Relaxed structures from a DFT study of disilazane adsorbed on bare Cu(111)

They can include metastable forms and reference structures, such as a clean host or a free molecule. Learned potentials proposed many of the starting structures, and made any amorphous part.

A slab (Cu64H7NSi2), relaxed in r2SCAN+rVV10 with the first 32 atoms held:
74
Lattice="10.07 0 0 -5.035 8.7209 0 0 0 27" pbc="T T F"
Cu 0 1.454 5
Cu 2.518 1.454 5
Cu 5.035 1.454 5
Cu 7.553 1.454 5
Cu -1.259 3.634 5
Cu 1.259 3.634 5
Cu 3.776 3.634 5
Cu 6.294 3.634 5
Cu -2.518 5.814 5
Cu 0 5.814 5
Cu 2.518 5.814 5
Cu 5.035 5.814 5
Cu -3.776 7.994 5
Cu -1.259 7.994 5
Cu 1.259 7.994 5
Cu 3.776 7.994 5
Cu 1.259 0.727 7.056
Cu 3.776 0.727 7.056
Cu 6.294 0.727 7.056
Cu 8.811 0.727 7.056
Cu 0 2.907 7.056
Cu 2.518 2.907 7.056
Cu 5.035 2.907 7.056
Cu 7.553 2.907 7.056
Cu -1.259 5.087 7.056
Cu 1.259 5.087 7.056
Cu 3.776 5.087 7.056
Cu 6.294 5.087 7.056
Cu -2.518 7.267 7.056
Cu 0 7.267 7.056
Cu 2.518 7.267 7.056
Cu 5.035 7.267 7.056
Cu 2.484 0.024 9.076
Cu 5.011 0.012 9.098
Cu 7.511 0.01 9.129
Cu 10.024 0.015 9.109
Cu 1.232 2.199 9.082
Cu 3.737 2.214 9.098
Cu 6.254 2.196 9.08
Cu 8.777 2.198 9.093
Cu -0.035 4.38 9.082
Cu 2.492 4.385 9.119
Cu 4.985 4.385 9.123
Cu 7.515 4.383 9.093
Cu -1.291 6.569 9.078
Cu 1.233 6.565 9.115
Cu 6.252 6.559 9.1
Cu 3.746 6.565 9.157
Cu -0.038 1.516 11.11
Cu 2.457 1.474 11.107
Cu 4.984 1.485 11.098
Cu 7.495 1.526 11.115
Cu 6.274 3.641 11.113
Cu -1.311 3.662 11.136
Cu 1.171 3.65 11.096
Cu -2.534 5.84 11.111
Cu -0.085 5.82 11.093
Cu -3.81 8.037 11.107
Cu -1.328 8.023 11.109
Cu 3.727 3.626 11.209
Cu 2.437 5.828 11.154
Cu 5.057 5.824 11.177
Cu 1.169 8.042 11.211
Cu 3.734 8.101 11.188
H 3.372 3.49 12.796
H 5.183 6.106 12.785
H 0.877 7.776 12.791
H 4.005 8.093 12.813
Si 4.096 4.939 13.139
Si 2.483 7.678 13.162
N 2.672 5.947 13.414
H 1.874 5.472 13.829
H 4.755 4.49 14.392
H 2.387 8.461 14.42

A slab (Cu64H7NSi2), relaxed in r2SCAN+rVV10 with the first 32 atoms held:
74
Lattice="10.07 0 0 -5.035 8.7209 0 0 0 27" pbc="T T F"
Cu 0 1.454 5
Cu 2.518 1.454 5
Cu 5.035 1.454 5
Cu 7.553 1.454 5
Cu -1.259 3.634 5
Cu 1.259 3.634 5
Cu 3.776 3.634 5
Cu 6.294 3.634 5
Cu -2.518 5.814 5
Cu 0 5.814 5
Cu 2.518 5.814 5
Cu 5.035 5.814 5
Cu -3.776 7.994 5
Cu -1.259 7.994 5
Cu 1.259 7.994 5
Cu 3.776 7.994 5
Cu 1.259 0.727 7.056
Cu 3.776 0.727 7.056
Cu 6.294 0.727 7.056
Cu 8.811 0.727 7.056
Cu 0 2.907 7.056
Cu 2.518 2.907 7.056
Cu 5.035 2.907 7.056
Cu 7.553 2.907 7.056
Cu -1.259 5.087 7.056
Cu 1.259 5.087 7.056
Cu 3.776 5.087 7.056
Cu 6.294 5.087 7.056
Cu -2.518 7.267 7.056
Cu 0 7.267 7.056
Cu 2.518 7.267 7.056
Cu 5.035 7.267 7.056
Cu 2.483 0.02 9.079
Cu 5.005 0.021 9.094
Cu 7.528 0.019 9.129
Cu 10.025 0.024 9.115
Cu 1.216 2.207 9.115
Cu 3.74 2.206 9.08
Cu 6.269 2.194 9.101
Cu -0.028 4.372 9.129
Cu 2.47 4.372 9.101
Cu 4.997 4.382 9.074
Cu 7.528 4.375 9.101
Cu -1.292 6.556 9.094
Cu 1.229 6.558 9.082
Cu 3.742 6.576 9.101
Cu 6.254 6.559 9.08
Cu 8.771 2.204 9.153
Cu -0.024 1.468 11.149
Cu 2.495 1.458 11.096
Cu 4.947 1.477 11.116
Cu 3.738 3.665 11.11
Cu 6.222 3.675 11.105
Cu 2.462 5.846 11.095
Cu 4.989 5.831 11.11
Cu -2.581 5.879 11.116
Cu -0.048 5.886 11.118
Cu -3.792 8.011 11.096
Cu -1.311 8.024 11.132
Cu 1.173 8.001 11.118
Cu 7.428 1.461 11.182
Cu -1.328 3.738 11.182
Cu 1.237 3.683 11.212
Cu 3.723 7.989 11.212
H 7.316 1.722 12.792
H 1.515 3.444 12.811
H -1.609 3.705 12.792
H 4.071 7.867 12.81
Si 8.408 0.584 13.164
Si -0.078 3.328 13.165
N -0.254 1.6 13.435
H 0.556 1.132 13.835
H 7.748 0.133 14.417
H -0.019 4.124 14.417

The free adsorbate (H7NSi2), relaxed in r2SCAN+rVV10:
10
H7NSi2
Si -0.7 1.394 -0.028
N -0.524 -0.31 0.162
Si 0.882 -1.286 -0.041
H 0.465 1.877 -0.802
H -1.958 1.706 -0.752
H -0.746 2.122 1.268
H -1.334 -0.79 0.53
H 0.551 -2.525 -0.789
H 1.872 -0.485 -0.797
H 1.492 -1.702 1.25

A slab (Cu64H7NSi2), relaxed in rev-vdW-DF2 with the first 32 atoms held:
74
Lattice="10.204 0 0 -5.102 8.8369 0 0 0 27.3591" pbc="T T F"
Cu 0 1.473 5.066
Cu 2.551 1.473 5.066
Cu 5.102 1.473 5.066
Cu 7.653 1.473 5.066
Cu -1.276 3.682 5.066
Cu 1.276 3.682 5.066
Cu 3.826 3.682 5.066
Cu 6.378 3.682 5.066
Cu -2.551 5.891 5.066
Cu 0 5.891 5.066
Cu 2.551 5.891 5.066
Cu 5.102 5.891 5.066
Cu -3.826 8.1 5.066
Cu -1.276 8.1 5.066
Cu 1.276 8.1 5.066
Cu 3.826 8.1 5.066
Cu 1.276 0.737 7.15
Cu 3.826 0.737 7.15
Cu 6.378 0.737 7.15
Cu 8.928 0.737 7.15
Cu 0 2.946 7.15
Cu 2.551 2.946 7.15
Cu 5.102 2.946 7.15
Cu 7.653 2.946 7.15
Cu -1.276 5.155 7.15
Cu 1.276 5.155 7.15
Cu 3.826 5.155 7.15
Cu 6.378 5.155 7.15
Cu -2.551 7.364 7.15
Cu 0 7.364 7.15
Cu 2.552 7.364 7.15
Cu 5.102 7.364 7.15
Cu 2.518 0.023 9.193
Cu 5.078 0.01 9.219
Cu 7.612 0.01 9.245
Cu 10.157 0.013 9.226
Cu 1.249 2.226 9.199
Cu 3.787 2.243 9.217
Cu 6.337 2.224 9.197
Cu 8.895 2.228 9.209
Cu -0.035 4.437 9.198
Cu 2.526 4.441 9.235
Cu 5.051 4.442 9.24
Cu 7.617 4.441 9.21
Cu 6.334 6.644 9.218
Cu -1.309 6.656 9.194
Cu 1.249 6.654 9.233
Cu 3.794 6.65 9.274
Cu 5.052 1.501 11.247
Cu 1.187 3.693 11.239
Cu -0.087 5.896 11.237
Cu -0.039 1.53 11.256
Cu 2.491 1.491 11.255
Cu 7.598 1.547 11.258
Cu -1.326 3.71 11.283
Cu 3.78 3.673 11.348
Cu 6.36 3.689 11.257
Cu -2.568 5.917 11.258
Cu 2.461 5.899 11.285
Cu 5.119 5.9 11.315
Cu -3.86 8.141 11.25
Cu -1.343 8.127 11.258
Cu 3.78 8.201 11.323
Cu 1.191 8.148 11.354
H 5.201 6.194 12.949
H 3.454 3.561 12.973
H 0.964 7.928 12.99
H 4.027 8.17 12.979
Si 4.148 5.009 13.323
Si 2.531 7.755 13.377
N 2.696 6.004 13.557
H 1.884 5.518 13.951
H 4.812 4.589 14.595
H 2.476 8.501 14.672

A slab (Cu64H7NSi2), relaxed in vdW-DF2 with the first 32 atoms held:
74
Lattice="10.6168 0 0 -5.3084 9.1944 0 0 0 28.4661" pbc="T T F"
Cu 0 1.533 5.271
Cu 2.655 1.533 5.271
Cu 5.308 1.533 5.271
Cu 7.963 1.533 5.271
Cu -1.327 3.831 5.271
Cu 1.327 3.831 5.271
Cu 3.981 3.831 5.271
Cu 6.636 3.831 5.271
Cu -2.655 6.13 5.271
Cu 0 6.13 5.271
Cu 2.655 6.13 5.271
Cu 5.308 6.13 5.271
Cu -3.981 8.428 5.271
Cu -1.327 8.428 5.271
Cu 1.327 8.428 5.271
Cu 3.981 8.428 5.271
Cu 1.327 0.766 7.439
Cu 3.981 0.766 7.439
Cu 6.636 0.766 7.439
Cu 9.289 0.766 7.439
Cu 0 3.065 7.439
Cu 2.655 3.065 7.439
Cu 5.308 3.065 7.439
Cu 7.963 3.065 7.439
Cu -1.327 5.363 7.439
Cu 1.327 5.363 7.439
Cu 3.981 5.363 7.439
Cu 6.636 5.363 7.439
Cu -2.655 7.662 7.439
Cu 0 7.662 7.439
Cu 2.655 7.662 7.439
Cu 5.308 7.662 7.439
Cu 2.63 0.013 9.586
Cu 5.284 0.012 9.585
Cu 7.938 0.014 9.588
Cu 10.596 0.015 9.585
Cu 1.304 2.311 9.585
Cu 3.957 2.312 9.586
Cu 6.612 2.312 9.585
Cu 9.267 2.313 9.587
Cu -0.025 4.61 9.582
Cu 2.631 4.614 9.595
Cu 5.285 4.61 9.588
Cu 7.94 4.612 9.587
Cu -1.351 6.91 9.584
Cu 1.307 6.908 9.595
Cu 3.954 6.908 9.594
Cu 6.614 6.911 9.585
Cu -0.023 1.547 11.744
Cu 2.629 1.544 11.739
Cu 5.285 1.546 11.736
Cu 7.94 1.55 11.738
Cu -1.35 3.845 11.746
Cu 1.297 3.842 11.732
Cu 3.96 3.838 11.738
Cu 6.616 3.844 11.737
Cu -2.676 6.143 11.744
Cu -0.03 6.139 11.732
Cu 5.293 6.145 11.731
Cu -4.004 8.443 11.743
Cu -1.354 8.441 11.739
Cu 1.298 8.448 11.739
Cu 3.963 8.448 11.731
Cu 2.632 6.145 11.767
H 3.848 3.849 14.575
H 1.241 8.345 14.565
H 1.679 5.592 14.773
N 2.535 6.092 15
H 5.134 5.834 15.15
H 3.595 8.476 15.173
Si 3.896 5.068 15.417
Si 2.312 7.78 15.42
H 3.9 4.653 16.843
H 1.933 7.983 16.841

The free adsorbate (H7NSi2), relaxed in rev-vdW-DF2:
10
H7NSi2
Si 1.56 0.144 0.075
N -0.044 -0.302 0.559
Si -1.544 -0.025 -0.268
H 1.427 1.197 -0.968
H 2.323 0.668 1.245
H 2.341 -0.998 -0.492
H -0.106 -0.898 1.385
H -2.611 0.311 0.72
H -1.331 1.111 -1.206
H -2.014 -1.209 -1.051

The free adsorbate (H7NSi2), relaxed in vdW-DF2:
10
H7NSi2
Si 1.577 0.146 0.076
N -0.043 -0.299 0.546
Si -1.562 -0.024 -0.271
H 1.461 1.192 -0.962
H 2.325 0.663 1.245
H 2.353 -0.992 -0.478
H -0.104 -0.891 1.369
H -2.611 0.304 0.721
H -1.366 1.103 -1.205
H -2.031 -1.202 -1.042
